Relaxed surfaces of ZrAlIr (Pnma)

Miller indices refer to the conventional cell with roughly a = 6.4 Å, b = 4.3 Å, c = 7.5 Å. A slab's termination, or an adsorbate's site, needn't be the most stable one. Unless it was free, the lattice is the bulk crystal's, which may come from another functional.

A (210) slab with O added as an adsorbate (Al12Ir12OZr12), relaxed in RPBE with the first 18 atoms held:
37
Lattice="7.6439 0 0 0 10.802 0 0 0 21.4828" pbc="T T F"
Ir 4.765 0.286 6.514
Ir 6.701 5.688 6.514
Zr 6.218 2.824 6.559
Zr 5.248 8.225 6.559
Al 4.211 5.229 6.737
Al 7.255 10.63 6.737
Al 3.217 2.322 6.855
Al 0.605 7.723 6.855
Ir 0.82 1.929 7.547
Zr 1.372 4.781 7.55
Ir 3.002 7.33 7.547
Zr 2.45 10.183 7.55
Ir 4.678 3.591 8.723
Ir 6.788 8.992 8.723
Zr 5.188 0.775 9.008
Zr 6.278 6.176 9.008
Al 7.171 3.128 9.41
Al 4.295 8.529 9.41
Al 0.474 0.317 9.55
Al 3.377 5.721 9.569
Zr 2.447 2.69 9.982
Zr 1.357 8.076 10.004
Ir 2.96 10.665 10.249
Ir 0.899 5.273 10.255
Ir 6.818 1.484 11.407
Ir 4.648 6.982 11.407
Zr 6.259 9.449 11.434
Zr 5.213 4.095 11.582
Al 4.406 1.14 12.112
Al 6.989 6.42 12.221
Al 3.399 9.039 12.245
Al 0.353 3.583 12.306
Zr 1.388 0.555 12.4
Zr 2.457 6.046 12.396
Ir 2.839 3.19 12.464
Ir 0.903 8.489 12.514
O 6.714 4.72 12.995

A (210) slab with O added as an adsorbate (Al12Ir12OZr12), relaxed in RPBE with the first 18 atoms held:
37
Lattice="7.6439 0 0 0 10.802 0 0 0 21.4828" pbc="T T F"
Ir 4.765 0.286 6.514
Ir 6.701 5.688 6.514
Zr 6.218 2.824 6.559
Zr 5.248 8.225 6.559
Al 4.211 5.229 6.737
Al 7.255 10.63 6.737
Al 3.217 2.322 6.855
Al 0.605 7.723 6.855
Ir 0.82 1.929 7.547
Zr 1.372 4.781 7.55
Ir 3.002 7.33 7.547
Zr 2.45 10.183 7.55
Ir 4.678 3.591 8.723
Ir 6.788 8.992 8.723
Zr 5.188 0.775 9.008
Zr 6.278 6.176 9.008
Al 7.171 3.128 9.41
Al 4.295 8.529 9.41
Al 0.461 0.33 9.595
Al 3.344 5.738 9.589
Zr 2.458 2.658 9.967
Zr 1.384 8.086 9.964
Ir 2.945 10.664 10.184
Ir 0.842 5.243 10.278
Zr 5.188 4.116 11.416
Zr 6.314 9.453 11.402
Ir 6.791 1.482 11.473
Ir 4.612 6.994 11.475
Al 7 6.483 12.135
Al 4.385 1.161 12.226
Al 0.345 3.578 12.25
Al 3.39 9.101 12.321
Ir 2.856 3.268 12.43
Zr 2.375 6.032 12.434
Ir 0.9 8.492 12.45
Zr 1.486 0.617 12.503
O 3.442 10.725 13.269

A (210) slab with NH2 added as an adsorbate (Al12H2Ir12NZr12), relaxed in RPBE with the first 18 atoms held:
39
Lattice="7.6439 0 0 0 10.802 0 0 0 21.4828" pbc="T T F"
Ir 4.765 0.286 6.514
Ir 6.701 5.688 6.514
Zr 6.218 2.824 6.559
Zr 5.248 8.225 6.559
Al 4.211 5.229 6.737
Al 7.255 10.63 6.737
Al 3.217 2.322 6.855
Al 0.605 7.723 6.855
Ir 0.82 1.929 7.547
Zr 1.372 4.781 7.55
Ir 3.002 7.33 7.547
Zr 2.45 10.183 7.55
Ir 4.678 3.591 8.723
Ir 6.788 8.992 8.723
Zr 5.188 0.775 9.008
Zr 6.278 6.176 9.008
Al 7.171 3.128 9.41
Al 4.295 8.529 9.41
Al 0.474 0.324 9.595
Al 3.343 5.734 9.58
Zr 2.447 2.675 9.959
Zr 1.358 8.089 10.003
Ir 0.865 5.246 10.236
Ir 2.966 10.653 10.263
Ir 6.786 1.545 11.428
Zr 5.19 4.093 11.416
Ir 4.655 6.924 11.433
Zr 6.268 9.471 11.435
Al 4.383 1.167 12.09
Al 7.08 6.571 12.078
Al 0.368 3.653 12.229
Al 3.409 9.002 12.154
Zr 2.344 6.12 12.433
Zr 1.365 0.747 12.528
Ir 2.846 3.214 12.452
Ir 0.917 8.576 12.63
N 0.965 10.222 14.223
H 0.073 10.219 14.721
H 1.688 9.986 14.907

A (210) slab with NH2 added as an adsorbate (Al12H2Ir12NZr12), relaxed in RPBE with the first 18 atoms held:
39
Lattice="7.6439 0 0 0 10.802 0 0 0 21.4828" pbc="T T F"
Ir 4.765 0.286 6.514
Ir 6.701 5.688 6.514
Zr 6.218 2.824 6.559
Zr 5.248 8.225 6.559
Al 4.211 5.229 6.737
Al 7.255 10.63 6.737
Al 3.217 2.322 6.855
Al 0.605 7.723 6.855
Ir 0.82 1.929 7.547
Zr 1.372 4.781 7.55
Ir 3.002 7.33 7.547
Zr 2.45 10.183 7.55
Ir 4.678 3.591 8.723
Ir 6.788 8.992 8.723
Zr 5.188 0.775 9.008
Zr 6.278 6.176 9.008
Al 7.171 3.128 9.41
Al 4.295 8.529 9.41
Al 0.487 0.325 9.609
Al 3.351 5.718 9.563
Zr 2.453 2.66 10.002
Zr 1.374 8.067 9.966
Ir 2.99 10.665 10.242
Ir 0.859 5.265 10.262
Zr 5.184 4.08 11.424
Ir 4.656 6.918 11.426
Zr 6.271 9.484 11.422
Ir 6.806 1.529 11.451
Al 4.394 1.108 12.098
Al 7.055 6.537 12.114
Al 0.394 3.616 12.204
Al 3.436 9.028 12.191
Zr 2.425 6.023 12.419
Ir 0.957 8.555 12.444
Ir 2.899 3.183 12.483
Zr 1.284 0.627 12.727
N 1.03 0.587 14.771
H 0.184 0.872 15.267
H 1.719 0.289 15.465
